Relaxed surfaces of Ti2Co3Si (P63/mmc)

Miller indices refer to the conventional cell with roughly a = 4.8 Å, c = 7.4 Å. A slab's termination, or an adsorbate's site, needn't be the most stable one. Unless it was free, the lattice is the bulk crystal's, which may come from another functional.

A (0001) slab (12 Co, 4 Si and 8 Ti atoms, net moment 3 μB), relaxed in r2SCAN with the first 8 atoms held:
24
Lattice="4.7846 0 0 -2.3923 4.1436 0 0 0 27.9115" pbc="T T F"
Ti 0 2.762 12.376
Si 0 0 12.821
Ti 2.392 1.381 13.266
Co 0 1.416 14.645
Co -1.166 3.436 14.645
Co 1.166 3.436 14.645
Ti 2.392 1.381 16.024
Si 0 0 16.469
Co 0 1.405 7.375
Co -1.175 3.441 7.375
Co 1.175 3.441 7.375
Ti 2.392 1.381 8.589
Si 0 0 9.235
Ti 0 2.762 9.656
Co 1.233 0.712 10.995
Co 3.552 0.712 10.995
Co 2.392 2.72 10.995
Ti 0 2.762 16.907
Co 1.205 0.696 18.329
Co 3.579 0.696 18.329
Co 2.392 2.752 18.329
Ti 0 2.762 19.649
Si 0 0 20.291
Ti 2.392 1.381 20.33

A (10-12) slab (24 Co, 8 Si and 16 Ti atoms, net moment 5.4 μB), relaxed in r2SCAN:
48
Lattice="4.7846 0 0 0 11.0406 0 0 0 25.4069" pbc="T T F"
Ti 0 2.567 7.648
Co 1.2 0.001 7.866
Co 3.584 0.001 7.866
Ti 2.392 8.473 8.233
Co 0 5.04 8.274
Si 0 7.204 8.489
Si 2.392 1.816 8.582
Co 0 9.435 8.916
Ti 2.392 5.694 9.143
Co 1.169 3.449 9.529
Co 3.615 3.449 9.529
Ti 0 0.967 9.908
Ti 2.392 10.423 10.085
Co 1.233 7.877 10.369
Co 3.551 7.877 10.369
Ti 0 5.515 10.751
Co 2.392 1.859 10.913
Si 0 9.593 11.282
Si 2.392 4.142 11.379
Co 2.392 6.423 11.789
Ti 0 2.86 11.916
Co 1.218 0.292 12.211
Co 3.567 0.292 12.211
Ti 2.392 8.894 12.526
Ti 0 7.277 12.881
Co 1.174 4.838 13.196
Co 3.61 4.838 13.196
Ti 2.392 2.271 13.491
Co 0 9.748 13.618
Si 0 0.989 14.028
Si 2.392 6.578 14.125
Co 0 3.271 14.494
Ti 2.392 10.656 14.656
Co 1.159 8.295 15.038
Co 3.626 8.295 15.038
Ti 0 5.748 15.322
Ti 2.392 4.164 15.499
Co 1.223 1.682 15.878
Co 3.561 1.682 15.878
Ti 0 10.477 16.264
Co 2.392 6.736 16.491
Si 0 3.315 16.825
Si 2.392 8.967 16.918
Co 2.392 0.091 17.133
Ti 0 7.698 17.174
Co 1.192 5.13 17.541
Co 3.593 5.13 17.541
Ti 2.392 2.563 17.759

A (10-11) slab (36 Co, 12 Si and 24 Ti atoms, net moment 12.8 μB), relaxed in r2SCAN:
72
Lattice="4.7846 0 0 0 16.7796 0 0 0 25.5088" pbc="T T F"
Si 0 3.157 7.403
Co 0 0.971 7.685
Ti 0 14.743 7.886
Ti 2.392 6.568 8.017
Co 2.392 10.142 7.977
Ti 2.392 2.179 8.303
Ti 0 10.386 8.522
Co 1.237 12.539 8.738
Co 3.547 12.539 8.738
Co 1.205 4.453 8.793
Co 3.579 4.453 8.793
Si 2.392 14.552 9.092
Si 0 6.356 9.229
Co 1.189 16.561 9.254
Co 3.596 16.561 9.254
Co 1.24 8.314 9.375
Co 3.545 8.314 9.375
Ti 0 2.083 9.942
Ti 2.392 10.57 10.23
Ti 0 14.309 10.471
Co 2.392 3.422 10.554
Ti 2.392 6.045 10.646
Co 0 11.77 10.642
Si 2.392 1.098 10.853
Si 0 9.468 11.057
Co 2.392 15.58 11.179
Co 0 7.227 11.326
Ti 0 4.584 11.355
Ti 2.392 13.029 11.398
Ti 0 16.755 11.858
Ti 2.392 8.383 12.078
Co 1.167 2.351 12.398
Co 3.617 2.351 12.398
Co 1.214 10.754 12.543
Co 3.571 10.754 12.543
Si 2.392 4.297 12.754
Si 0 12.687 12.754
Co 1.214 14.619 12.966
Co 3.571 14.619 12.966
Co 1.167 6.243 13.111
Co 3.617 6.243 13.111
Ti 2.392 0.211 13.431
Ti 0 8.618 13.651
Ti 2.392 12.345 14.111
Co 0 1.367 14.183
Ti 0 4.01 14.154
Co 2.392 9.793 14.329
Si 0 15.905 14.452
Si 2.392 7.496 14.655
Ti 2.392 2.549 14.863
Co 0 13.603 14.867
Co 2.392 5.172 14.955
Ti 0 11.064 15.038
Ti 2.392 14.803 15.279
Ti 0 6.511 15.567
Co 1.24 0.28 16.134
Co 3.545 0.28 16.134
Si 0 2.238 16.28
Co 1.189 8.812 16.255
Co 3.596 8.812 16.255
Si 2.392 10.822 16.417
Co 1.205 4.141 16.716
Co 3.579 4.141 16.716
Co 1.237 12.835 16.771
Co 3.547 12.835 16.771
Ti 0 14.987 16.987
Ti 2.392 6.415 17.205
Ti 2.392 2.026 17.492
Co 2.392 15.232 17.532
Ti 0 10.631 17.623
Co 0 7.622 17.823
Si 0 5.436 18.106

A (11-22) slab (36 Co, 12 Si and 24 Ti atoms, net moment 9.9 μB), relaxed in r2SCAN:
72
Lattice="8.2871 0 0 0 8.7242 0 0 0 26.7026" pbc="T T F"
Co 1.435 4.39 7.623
Ti 6.852 1.294 8.239
Ti 5.535 5.661 8.22
Co 3.504 3.934 8.272
Co 7.587 3.899 8.302
Si 8.238 6.133 8.285
Co 4.511 8.2 8.349
Si 4.155 1.699 8.351
Co 0.941 8.357 8.359
Ti 1.442 2.044 8.675
Ti 2.693 6.375 8.675
Co 6.844 7.681 9.185
Co 5.591 3.249 9.272
Ti 1.361 4.394 10.135
Ti 2.747 0.015 10.194
Co 7.605 2.581 10.271
Co 0.665 6.922 10.337
Co 4.864 6.957 10.265
Si 8.271 0.384 10.353
Co 3.474 2.551 10.378
Si 4.15 4.75 10.372
Ti 5.528 0.75 10.624
Ti 6.904 5.124 10.637
Co 1.42 1.942 11.333
Co 2.725 6.31 11.307
Ti 5.516 3.09 12.132
Ti 6.907 7.454 12.104
Si 8.279 3.462 12.335
Co 0.711 5.682 12.329
Si 4.15 7.818 12.346
Co 3.425 1.3 12.352
Co 7.58 1.267 12.363
Co 4.852 5.638 12.365
Ti 2.769 3.837 12.578
Ti 1.362 8.201 12.611
Co 6.88 5.002 13.344
Co 5.55 0.638 13.358
Ti 1.374 1.803 14.125
Ti 2.781 6.163 14.091
Co 7.578 0.003 14.338
Co 4.851 4.373 14.34
Si 4.152 2.178 14.368
Co 0.719 4.34 14.351
Si 8.281 6.547 14.356
Co 3.432 8.683 14.374
Ti 6.915 2.55 14.571
Ti 5.524 6.91 14.598
Co 2.723 3.698 15.369
Co 1.419 8.055 15.396
Ti 5.527 0.516 16.066
Ti 6.902 4.89 16.079
Si 8.28 0.891 16.331
Co 0.67 3.089 16.324
Si 4.16 5.257 16.35
Co 4.826 3.06 16.431
Co 3.479 7.443 16.365
Co 7.566 7.408 16.437
Ti 1.397 5.626 16.508
Ti 2.782 1.246 16.567
Co 6.84 2.391 17.431
Co 5.587 6.683 17.518
Ti 2.701 3.597 18.028
Ti 1.45 7.99 18.028
Co 3.202 6.008 18.344
Co 0.639 1.707 18.431
Co 4.843 1.741 18.401
Si 8.276 3.941 18.352
Co 7.92 6.164 18.354
Si 4.193 8.231 18.418
Ti 5.579 4.346 18.463
Ti 6.896 8.704 18.483
Co 2.708 1.251 19.079

A (10-10) slab (18 Co, 6 Si and 12 Ti atoms, net moment 8.6 μB), relaxed in r2SCAN:
36
Lattice="4.7846 0 0 0 7.2952 0 0 0 25.8192" pbc="T T F"
Co 2.392 5.471 7.206
Ti 0 4.061 7.498
Ti 0 6.882 7.498
Co 1.159 1.824 8.015
Co 3.626 1.824 8.015
Si 2.392 3.659 8.834
Si 2.392 7.284 8.834
Co 1.149 5.471 9.389
Co 3.636 5.471 9.389
Ti 0 0.427 10.207
Co 2.392 1.824 10.199
Ti 0 3.221 10.207
Ti 2.392 4.093 11.533
Co 0 5.471 11.468
Ti 2.392 6.85 11.533
Co 1.227 1.824 12.216
Co 3.557 1.824 12.216
Si 0 0 12.91
Si 0 3.648 12.91
Co 1.227 5.471 13.604
Co 3.557 5.471 13.604
Ti 2.392 0.445 14.286
Ti 2.392 3.202 14.286
Co 0 1.824 14.351
Ti 0 4.075 15.612
Co 2.392 5.471 15.62
Ti 0 6.868 15.612
Co 1.149 1.824 16.43
Co 3.636 1.824 16.43
Si 2.392 0.012 16.986
Si 2.392 3.636 16.986
Co 1.159 5.471 17.804
Co 3.626 5.471 17.804
Ti 0 0.414 18.321
Ti 0 3.234 18.321
Co 2.392 1.824 18.613

A (20-23) slab (42 Co, 14 Si and 28 Ti atoms, net moment 11.1 μB), relaxed in r2SCAN with the first 36 atoms held:
84
Lattice="4.7846 0 0 2.3923 19.1677 0 0 0 26.1459" pbc="T T F"
Co 3.558 12.954 10.911
Co 6.011 12.954 10.911
Co 2.392 3.336 10.951
Si 2.392 5.642 11.055
Co 2.392 7.949 11.16
Co 3.619 17.499 11.2
Co 5.951 17.499 11.2
Ti 2.392 10.549 11.607
Si 4.785 0.179 11.844
Ti 4.785 4.408 11.818
Ti 2.392 15.117 11.87
Ti 4.785 8.976 12.081
Co 1.226 2.026 12.488
Co 3.558 2.026 12.488
Co 4.785 11.576 12.528
Si 4.785 13.883 12.633
Co 4.785 16.189 12.737
Co 1.166 6.571 12.777
Co 3.619 6.571 12.777
Ti 4.785 18.789 13.184
Ti 2.392 4.19 13.447
Si 2.392 8.419 13.421
Ti 2.392 12.648 13.395
Ti 2.392 17.216 13.658
Co 4.785 0.649 14.105
Co 3.619 10.266 14.065
Co 5.951 10.266 14.065
Si 4.785 2.955 14.21
Co 4.785 5.262 14.314
Co 3.558 14.812 14.354
Co 6.011 14.812 14.354
Ti 4.785 7.862 14.761
Ti 2.392 1.721 14.972
Ti 4.785 12.43 15.024
Si 4.785 16.659 14.998
Ti 2.392 6.289 15.235
Ti 4.785 3.423 7.592
Co 4.785 6.147 7.823
Si 4.785 8.374 7.904
Co 4.785 10.764 8.049
Co 1.175 1.016 8.067
Co 3.61 1.016 8.067
Si 2.392 2.879 8.701
Ti 2.392 7.101 8.686
Ti 4.785 13.169 8.726
Ti 4.785 17.874 8.799
Ti 2.392 11.463 8.967
Co 1.183 4.743 9.268
Co 3.602 4.743 9.268
Co 2.392 14.276 9.289
Si 2.392 16.503 9.455
Co 2.392 18.829 9.501
Co 1.237 9.254 9.588
Co 3.547 9.254 9.588
Ti 4.785 2.278 10.07
Ti 4.785 6.849 10.305
Si 4.785 11.069 10.329
Ti 4.785 15.37 10.353
Ti 2.392 0.691 10.536
Co 2.392 8.891 15.693
Co 3.554 18.509 15.666
Co 6.015 18.509 15.666
Si 2.392 11.197 15.752
Co 2.392 13.491 15.927
Co 1.217 3.925 16.014
Co 3.568 3.925 16.014
Ti 2.392 15.992 16.311
Ti 4.785 9.953 16.466
Ti 4.785 1.654 16.621
Si 4.785 5.789 16.592
Ti 4.785 14.429 16.974
Co 1.157 7.661 17.297
Co 3.628 7.661 17.297
Co 4.785 17.199 17.327
Si 2.392 0.335 17.404
Co 2.392 2.571 17.445
Co 3.663 12.004 17.519
Co 5.906 12.004 17.519
Ti 2.392 5.411 17.748
Ti 2.392 18.226 17.851
Ti 2.392 9.74 18.021
Si 2.392 13.823 18.187
Co 3.566 15.812 18.643
Co 6.003 15.812 18.643

A (10-13) slab (30 Co, 10 Si and 20 Ti atoms, net moment 9 μB), relaxed in r2SCAN with the first 20 atoms held:
60
Lattice="4.7846 0 0 2.3923 14.4132 0 0 0 24.9938" pbc="T T F"
Ti 2.392 9.874 10.53
Co 3.558 12.373 10.662
Co 6.011 12.373 10.662
Ti 2.392 0.43 10.811
Co 4.785 3.991 11.352
Si 2.392 7.266 11.544
Co 4.785 10.541 11.737
Ti 2.392 14.102 12.278
Co 1.226 2.159 12.427
Co 3.558 2.159 12.427
Ti 2.392 4.658 12.559
Ti 4.785 6.3 12.627
Si 4.785 12.686 12.593
Co 3.619 8.8 12.759
Co 5.951 8.8 12.759
Ti 2.392 11.269 12.908
Co 2.392 0.417 13.449
Si 4.785 3.692 13.642
Co 2.392 6.968 13.834
Ti 4.785 10.529 14.375
Si 2.392 14.21 7.356
Co 2.392 3.222 7.639
Si 2.392 5.364 8.306
Ti 4.785 6.71 8.28
Co 3.595 9.261 8.394
Co 5.974 9.261 8.394
Ti 4.785 13.62 8.365
Co 1.205 1.483 8.478
Co 3.58 1.483 8.478
Ti 2.392 11.897 8.52
Ti 4.785 3.894 8.704
Co 2.392 7.507 9.16
Si 4.785 10.983 9.354
Co 2.392 14.112 9.671
Ti 2.392 3.263 10.189
Co 1.168 5.73 10.289
Co 3.616 5.73 10.289
Si 4.785 1.832 10.517
Ti 4.785 8.259 10.509
Co 3.565 12.969 14.508
Co 6.005 12.969 14.508
Ti 4.785 1.091 14.603
Ti 2.392 2.704 14.684
Si 2.392 9.128 14.655
Co 1.222 5.225 14.893
Co 3.562 5.225 14.893
Ti 4.785 7.669 14.996
Co 2.392 11.288 15.728
Si 4.785 14.396 15.799
Co 4.785 3.441 16.018
Ti 2.392 7.038 16.467
Ti 2.392 13.501 16.619
Co 3.568 9.468 16.669
Co 6.001 9.468 16.669
Ti 4.785 11.773 16.673
Co 1.204 1.688 16.784
Co 3.581 1.688 16.784
Ti 2.392 4.232 16.914
Si 4.785 5.575 16.881
Co 4.785 7.758 17.486

A (11-20) slab (30 Co, 10 Si and 20 Ti atoms, net moment 13.7 μB), relaxed in r2SCAN:
60
Lattice="7.2952 0 0 0 8.2871 0 0 0 26.601" pbc="T T F"
Co 1.824 3.848 7.47
Co 5.471 4.439 7.47
Si 0 0 8.63
Si 3.648 0 8.63
Co 1.824 1.402 8.588
Co 5.471 6.885 8.588
Ti 4.049 2.69 8.652
Ti 6.893 2.69 8.652
Ti 0.402 5.597 8.652
Ti 3.246 5.597 8.652
Co 5.471 0.796 9.645
Co 1.824 3.457 9.64
Co 5.471 4.83 9.64
Co 1.824 7.491 9.645
Co 5.471 2.751 10.926
Co 1.824 5.536 10.926
Ti 0.432 1.375 10.976
Ti 3.216 1.375 10.976
Si 0 4.144 10.956
Si 3.648 4.144 10.956
Ti 4.079 6.913 10.976
Ti 6.864 6.913 10.976
Co 5.471 0.711 12.048
Co 1.824 7.576 12.048
Co 1.824 3.404 12.125
Co 5.471 4.883 12.125
Si 0 0 13.301
Si 3.648 0 13.301
Co 1.824 1.395 13.301
Ti 4.095 2.778 13.301
Ti 6.847 2.778 13.301
Ti 0.448 5.509 13.301
Ti 3.2 5.509 13.301
Co 5.471 6.892 13.301
Co 1.824 3.404 14.476
Co 5.471 4.883 14.476
Co 5.471 0.711 14.553
Co 1.824 7.576 14.553
Ti 0.432 1.375 15.625
Ti 3.216 1.375 15.625
Si 0 4.144 15.645
Si 3.648 4.144 15.645
Ti 4.079 6.913 15.625
Ti 6.864 6.913 15.625
Co 5.471 2.751 15.675
Co 1.824 5.536 15.675
Co 5.471 0.796 16.956
Co 1.824 3.457 16.961
Co 5.471 4.83 16.961
Co 1.824 7.491 16.956
Ti 4.049 2.69 17.949
Ti 6.893 2.69 17.949
Ti 0.402 5.597 17.949
Ti 3.246 5.597 17.949
Si 0 0 17.971
Si 3.648 0 17.971
Co 1.824 1.402 18.013
Co 5.471 6.885 18.013
Co 1.824 3.848 19.131
Co 5.471 4.439 19.131

A (11-23) slab (42 Co, 14 Si and 28 Ti atoms, net moment 11.8 μB), relaxed in r2SCAN with the first 31 atoms held:
84
Lattice="8.2871 0 0 4.1436 10.2336 0 0 0 26.6161" pbc="T T F"
Si 8.287 7.801 11.187
Ti 5.525 8.118 11.499
Co 2.728 4.823 11.613
Co 11.723 9.918 11.635
Co 7.579 9.961 11.592
Ti 5.525 1.528 11.728
Si 8.287 1.845 12.04
Ti 2.762 2.162 12.352
Co 8.995 4.005 12.445
Co 4.852 3.963 12.488
Co 9.703 9.101 12.466
Ti 6.906 5.806 12.58
Si 4.144 6.123 12.892
Ti 9.668 6.44 13.205
Co 6.871 3.145 13.319
Co 7.579 8.241 13.34
Co 3.436 8.283 13.297
Ti 5.525 10.084 13.433
Si 4.144 0.167 13.745
Ti 6.906 0.485 14.057
Co 4.852 2.327 14.15
Co 8.995 2.285 14.193
Co 5.56 7.423 14.171
Ti 2.762 4.128 14.286
Si 8.287 4.445 14.598
Ti 5.525 4.762 14.91
Co 2.728 1.467 15.024
Co 3.436 6.563 15.046
Co 7.579 6.605 15.003
Ti 9.668 8.406 15.138
Si 4.144 8.723 15.451
Co 9.682 3.616 7.515
Co 9.174 9.036 7.47
Ti 6.797 0.772 7.664
Si 4.09 0.855 7.746
Co 3.477 3.112 8.124
Co 7.564 3.092 8.197
Ti 1.529 1.25 8.274
Co 11.071 8.069 8.34
Ti 5.52 4.787 8.398
Si 8.234 5.223 8.558
Ti 2.662 5.494 8.923
Co 5.532 2.252 8.988
Co 4.842 7.307 8.997
Co 8.999 7.336 8.982
Ti 6.975 8.997 9.138
Si 4.206 9.496 9.434
Co 6.847 6.511 9.831
Ti 9.639 9.774 9.838
Co 3.453 1.349 9.92
Co 7.582 1.381 9.852
Ti 1.341 3.229 10.081
Si 4.107 3.511 10.347
Co 1.42 0.557 10.748
Ti 6.877 3.805 10.692
Co 4.833 5.676 10.705
Co 8.957 5.613 10.755
Ti 11.046 7.454 10.905
Ti 6.899 9.043 15.73
Co 4.819 0.624 15.943
Co 0.681 0.66 15.854
Co 9.705 5.724 15.903
Ti 6.886 2.49 15.98
Si 4.132 2.787 16.304
Ti 1.372 3.075 16.522
Co 3.465 4.928 16.722
Co 7.563 4.907 16.804
Ti 5.467 6.734 16.796
Co 10.993 10.025 16.789
Si 8.325 7.057 17.171
Ti 11.105 7.54 17.506
Ti 2.703 0.815 17.639
Co 5.548 3.962 17.726
Co 4.855 9.191 17.666
Co 8.972 9.231 17.654
Si 8.286 1.097 18.017
Ti 5.583 1.492 18.203
Ti 9.807 5.127 18.322
Co 6.918 8.453 18.325
Co 3.191 3.171 18.419
Co 7.896 3.256 18.438
Si 4.099 5.376 18.888
Ti 6.773 5.563 18.944
Co 5.019 7.462 19.167

A (20-21) slab (36 Co, 12 Si and 24 Ti atoms, net moment 11.5 μB), relaxed in r2SCAN with the first 29 atoms held:
72
Lattice="4.7846 0 0 2.3923 15.1673 0 0 0 26.3257" pbc="T T F"
Ti 4.785 5.936 11.004
Ti 2.392 2.05 11.336
Co 2.392 7.253 11.414
Co 3.619 14.851 11.364
Co 5.951 14.851 11.364
Si 2.392 12.903 11.547
Co 4.785 3.386 11.679
Co 3.619 10.955 11.729
Co 5.951 10.955 11.729
Ti 4.785 8.589 11.757
Ti 2.392 4.703 12.089
Si 4.785 1.245 12.543
Ti 4.785 12.954 12.997
Ti 2.392 9.068 13.329
Co 1.226 6.702 13.357
Co 3.558 6.702 13.357
Co 2.392 14.271 13.407
Si 4.785 4.754 13.54
Co 1.226 2.806 13.722
Co 3.558 2.806 13.722
Co 4.785 10.404 13.672
Ti 2.392 0.439 13.75
Ti 2.392 11.721 14.082
Si 4.785 8.263 14.536
Ti 2.392 4.804 14.99
Ti 4.785 0.918 15.322
Co 3.558 13.719 15.35
Co 6.011 13.719 15.35
Co 4.785 6.121 15.4
Co 1.131 0.718 7.407
Co 3.654 0.718 7.407
Co 4.785 9.123 7.479
Si 4.785 13.789 7.521
Ti 4.785 3.218 7.606
Co 2.392 4.51 7.621
Co 3.635 11.673 7.727
Co 5.934 11.673 7.727
Ti 2.392 9.347 7.912
Ti 4.785 6.063 8.15
Si 2.392 2.347 8.593
Ti 2.392 13.988 8.735
Co 2.392 0.153 9.36
Co 3.631 7.836 9.356
Co 5.938 7.836 9.356
Si 2.392 5.887 9.542
Ti 4.785 10.236 9.495
Co 2.392 11.55 9.642
Co 1.157 3.943 9.69
Co 3.628 3.943 9.69
Ti 4.785 1.483 9.843
Ti 4.785 12.957 10.153
Si 2.392 9.381 10.607
Si 4.785 11.79 15.484
Co 2.392 2.246 15.65
Ti 2.392 7.538 15.685
Co 3.563 9.829 15.747
Co 6.006 9.829 15.747
Ti 4.785 3.587 15.998
Si 2.392 0.089 16.509
Ti 2.392 11.832 16.882
Ti 4.785 7.846 17.283
Co 1.195 5.581 17.396
Co 3.59 5.581 17.396
Si 2.392 3.638 17.482
Co 4.785 13.048 17.454
Ti 2.392 14.506 17.635
Co 1.156 1.67 17.726
Co 3.628 1.67 17.726
Co 2.392 9.365 17.76
Ti 4.785 10.623 17.885
Si 2.392 7.253 18.363
Ti 4.785 3.78 18.668

A (11-21) slab (30 Co, 10 Si and 20 Ti atoms, net moment 10 μB), relaxed in r2SCAN with the first 21 atoms held:
60
Lattice="8.2871 0 0 4.1436 7.6774 0 0 0 26.0372" pbc="T T F"
Ti 5.525 5.018 11.189
Si 8.287 5.441 11.328
Ti 11.05 5.864 11.467
Co 3.436 3.345 11.868
Co 7.579 3.326 11.925
Co 6.871 7.174 11.896
Ti 6.906 0.807 12.326
Si 4.144 1.23 12.465
Ti 1.381 1.653 12.603
Co 5.56 2.963 13.033
Co 4.852 6.811 13.004
Co 8.995 6.792 13.062
Ti 9.668 4.273 13.463
Si 4.144 4.696 13.601
Ti 6.906 5.118 13.74
Co 7.579 2.599 14.141
Co 3.436 2.581 14.198
Co 11.015 6.429 14.17
Ti 2.762 0.061 14.599
Si 8.287 0.484 14.738
Ti 5.525 0.907 14.877
Co 2.781 0.675 7.368
Co 7.822 5.403 7.514
Ti 6.808 1.988 7.969
Si 4.181 2.628 7.967
Ti 9.698 3.095 8.25
Co 4.739 0.462 8.432
Co 0.813 0.732 8.477
Co 5.635 4.407 8.486
Ti 9.736 5.891 9.032
Si 4.187 6.178 9.09
Ti 6.854 6.632 9.269
Co 7.631 4.063 9.443
Co 3.409 4.069 9.519
Co 6.899 0.239 9.552
Ti 2.755 1.553 10.142
Si 8.282 1.962 10.253
Ti 5.504 2.342 10.392
Co 9.701 3.717 10.744
Co 9.005 7.55 10.74
Co 4.839 7.539 10.814
Co 1.413 2.206 15.31
Co 4.86 6.044 15.345
Co 8.977 6.067 15.268
Ti 5.524 3.603 15.657
Si 8.294 3.987 15.822
Ti 2.763 4.373 15.94
Co 3.414 1.824 16.521
Co 7.576 1.912 16.542
Co 6.886 5.668 16.573
Ti 11.023 7.02 16.782
Si 8.328 7.4 17.006
Ti 1.441 0.014 17.065
Co 5.625 1.482 17.605
Co 9.228 5.186 17.588
Co 4.514 5.491 17.655
Ti 9.66 2.735 17.771
Si 4.191 3.28 18.028
Ti 6.794 3.818 18.054
Co 7.926 0.659 18.491

A (21-30) slab (42 Co, 14 Si and 28 Ti atoms, net moment 11.1 μB), relaxed in r2SCAN:
84
Lattice="7.2952 0 0 0 12.6588 0 0 0 25.1408" pbc="T T F"
Co 5.471 4.712 7.494
Co 1.824 4.395 7.595
Ti 3.996 11.719 7.567
Ti 6.947 11.719 7.567
Co 1.824 10.366 7.717
Si 3.655 9.041 7.989
Si 7.287 9.041 7.989
Co 5.471 1.682 8.057
Co 5.471 7.646 8.164
Ti 0.371 6.331 8.485
Ti 3.276 6.331 8.485
Co 1.824 12.539 8.452
Co 5.471 10.032 8.797
Ti 4.017 3.559 9.018
Ti 6.926 3.559 9.018
Co 1.824 8.438 9.13
Co 1.824 2.318 9.273
Si 0.019 0.91 9.469
Si 3.629 0.91 9.469
Co 5.471 5.872 9.591
Co 5.471 12.227 9.574
Co 1.824 4.551 9.906
Ti 0.445 10.868 10.032
Ti 3.202 10.868 10.032
Co 5.471 1.834 10.499
Ti 4.064 8.15 10.535
Ti 6.879 8.15 10.535
Co 1.824 0.441 10.835
Co 1.824 6.799 10.767
Si 3.65 5.425 11.028
Si 7.292 5.425 11.028
Co 5.471 4.045 11.244
Co 5.471 10.455 11.175
Co 1.824 9.014 11.488
Ti 0.446 2.698 11.556
Ti 3.202 2.698 11.556
Ti 4.095 0.019 12.043
Ti 6.848 0.019 12.043
Co 5.471 6.382 12.013
Co 1.824 4.926 12.34
Co 1.824 11.315 12.35
Si 0 9.946 12.57
Si 3.648 9.946 12.57
Co 5.471 2.308 12.801
Co 5.471 8.577 12.79
Co 1.824 0.852 13.128
Ti 0.447 7.214 13.097
Ti 3.201 7.214 13.097
Ti 4.093 4.535 13.585
Ti 6.85 4.535 13.585
Co 5.471 10.878 13.653
Co 1.824 3.189 13.897
Co 1.824 9.437 13.966
Si 0.003 1.809 14.113
Si 3.645 1.809 14.113
Co 5.471 6.793 14.306
Co 5.471 0.434 14.374
Co 1.824 5.399 14.642
Ti 0.416 11.742 14.606
Ti 3.231 11.742 14.606
Ti 4.093 9.024 15.109
Ti 6.85 9.024 15.109
Co 5.471 2.683 15.235
Co 1.824 1.362 15.55
Co 1.824 7.665 15.567
Si 3.667 6.323 15.672
Si 7.276 6.323 15.672
Co 5.471 4.916 15.868
Co 5.471 11.454 16.011
Ti 0.369 3.674 16.123
Ti 3.278 3.674 16.123
Co 1.824 9.861 16.344
Ti 4.019 0.902 16.656
Ti 6.924 0.902 16.656
Co 5.471 7.354 16.689
Co 1.824 12.247 16.977
Co 1.824 5.551 17.084
Si 0.008 10.851 17.152
Si 3.64 10.851 17.152
Co 5.471 9.526 17.423
Co 5.471 2.838 17.546
Co 1.824 2.521 17.646
Ti 0.348 8.174 17.573
Ti 3.3 8.174 17.573
